Relaxed structures from a DFT study of N on O's site in amorphous In-Ga-Zn oxide (In:Ga:Zn = 1:4:1)

They can include metastable forms and reference structures, such as a clean host or a free molecule. Learned potentials proposed many of the starting structures, and made any amorphous part.

A periodic cell (Ga48In12NO101Zn12, charge -1), relaxed in HSE06:
174
Lattice="12.821 0 0 0 12.821 0 0 0 12.821" pbc="T T T"
O 6.042 4.959 0.136
O 10.881 1.583 0.225
O 11.862 11.41 0.236
Ga 4.445 1.238 0.348
O 0.272 7.709 0.449
O 10.441 8.954 0.461
In 3.586 11.165 0.468
O 6.239 1.882 0.561
O 8.761 3.791 0.57
Ga 12.681 1.58 0.706
O 1.399 4.808 0.655
In 4.53 6.322 0.71
O 10.608 6.2 0.831
O 2.778 7.362 0.779
Zn 7.69 7.308 0.857
Ga 6.926 3.573 0.951
O 7.651 9.267 1.101
O 1.626 10.339 1.212
O 3.422 2.729 1.331
Ga 7.399 0.565 1.388
Ga 11.545 7.691 1.48
O 3.715 0.08 1.624
O 0.716 0.237 1.613
Ga 9.31 9.707 1.719
Ga 9.517 5.048 1.754
O 5.917 7.449 1.814
Ga 1.418 8.568 1.765
Ga 0.082 11.291 1.823
Zn 10.069 2.193 1.968
O 12.809 2.832 2.125
O 4.529 10.129 2.071
Ga 6.13 9.26 2.187
Ga 0.575 4.599 2.298
O 8.299 1.731 2.462
O 8.279 6.215 2.454
O 12.417 9.046 2.455
Zn 2.358 1.003 2.578
O 9.318 11.299 2.592
O 6.519 12.417 2.639
O 6.601 3.842 2.751
O 4.247 5.5 2.814
O 12.483 6.141 2.778
O 10.356 3.928 2.885
Zn 6.262 5.728 3.036
O 11.006 0.982 3.129
Zn 3.549 3.646 3.085
O 9.955 8.549 3.104
O 1.832 7.977 3.517
O 12.022 11.315 3.484
Ga 12.487 1.835 3.696
O 1.755 4.333 3.653
Ga 7.77 11.505 3.653
Zn 5.253 0.598 3.827
Ga 7.568 2.688 3.849
O 6.92 9.846 3.788
Ga 3.929 10.411 3.814
Ga 11.314 9.614 3.976
O 2.125 10.809 4.043
O 3.703 1.889 4.074
O 1.186 0.961 4.244
In 3.381 6.81 4.175
Ga 10.511 12.36 4.171
In 8.721 7.187 4.268
Ga 12.175 6.688 4.473
O 4.38 8.693 4.453
Ga 10.347 4.177 4.738
O 10.436 6.09 4.723
O 6.579 6.651 4.694
O 4.676 11.795 4.754
O 8.737 12.525 4.82
O 6.519 1.669 4.895
O 12.021 3.079 5.016
O 8.599 3.605 5.033
O 12.19 8.38 5.117
Ga 1.256 12.127 5.101
In 1.272 9.256 5.158
Zn 1.072 4.26 5.442
In 6.206 8.812 5.535
O 10.459 10.473 5.456
O 11.553 0.268 5.679
Ga 2.997 1.565 5.78
O 8.243 8.419 5.812
O 2.668 5.831 5.871
O 0.04 5.97 6.146
O 0.345 10.904 6.149
Ga 6.17 5.875 6.342
Zn 5.834 2.591 6.445
O 5.079 4.408 6.433
O 2.296 3.151 6.539
N 2.478 12.661 6.465
Ga 11.46 1.951 6.562
Ga 4.579 12.092 6.61
O 10.46 4.33 6.654
O 2.397 8.397 6.678
In 8.258 0.403 6.766
O 4.507 1.288 6.923
O 9.68 1.909 6.924
O 5.048 10.018 6.946
Ga 11.411 11.559 6.875
O 6.503 12.172 6.934
O 7.777 5.372 6.955
O 5.349 7.376 7.015
In 9.756 9.105 7.005
Ga 8.755 3.573 7.061
Ga 3.429 4.588 7.224
Ga 1.488 6.858 7.244
Ga 11.292 5.813 7.259
Ga 4.036 8.561 7.543
O 7.304 2.471 7.701
O 12.576 2.627 7.818
O 10.017 7.059 7.775
O 9.704 12.029 7.771
Ga 1.426 12.397 8.009
O 11.319 10.011 8.081
O 12.41 12.669 8.172
Zn 1.65 2.57 8.389
O 2.474 5.777 8.367
O 0.358 7.831 8.435
O 8.259 9.739 8.354
Ga 8.607 5.999 8.462
In 6.351 10.874 8.56
O 12.03 5.31 8.826
O 4.43 11.854 8.799
Zn 4.309 1.02 8.872
O 3.545 3.582 8.938
Ga 0.068 9.578 8.886
O 1.5 10.753 8.89
O 8.817 4.232 9.001
O 2.267 0.852 9.235
O 3.748 8.76 9.326
Ga 12.048 3.605 9.441
Ga 9.244 11.305 9.442
Ga 7.305 3.07 9.488
Ga 11.577 0.491 9.687
O 7.64 6.942 9.686
O 7.576 12.087 9.73
Ga 7.995 8.721 9.909
O 5.656 1.879 9.956
O 11.018 2.193 9.985
O 1.011 3.538 9.996
Ga 2.211 4.936 10.02
Zn 12.522 6.776 9.972
In 3.201 10.762 10.072
O 6.159 4.418 10.215
O 6.345 9.461 10.188
Ga 4.57 3.351 10.499
O 10.389 12.236 10.565
O 9.339 9.739 10.675
Ga 4.878 8.566 10.803
O 12.482 9.856 10.777
O 0.101 0.23 10.922
O 8.07 2.16 10.896
O 1.346 6.337 10.884
O 10.98 7.413 10.93
Ga 1.862 0.958 11.099
In 6.854 0.434 11.252
O 10.872 4.54 11.268
Ga 6.717 5.842 11.251
O 3.392 4.546 11.506
Ga 10.879 9.159 11.498
O 3.513 1.954 11.612
In 9.832 2.84 11.618
O 5.334 7.043 11.629
Ga 0.283 11.381 11.676
O 2.163 11.89 11.655
Ga 10.132 6.075 11.841
O 3.903 9.783 11.761
O 8.3 6.386 12.117
O 5.14 12.546 12.232
O 1.109 2.164 12.35
Zn 10.222 12.5 12.518
Ga 2.457 3.39 12.716
Ga 1.448 6.476 12.661
O 8.31 12.739 12.794
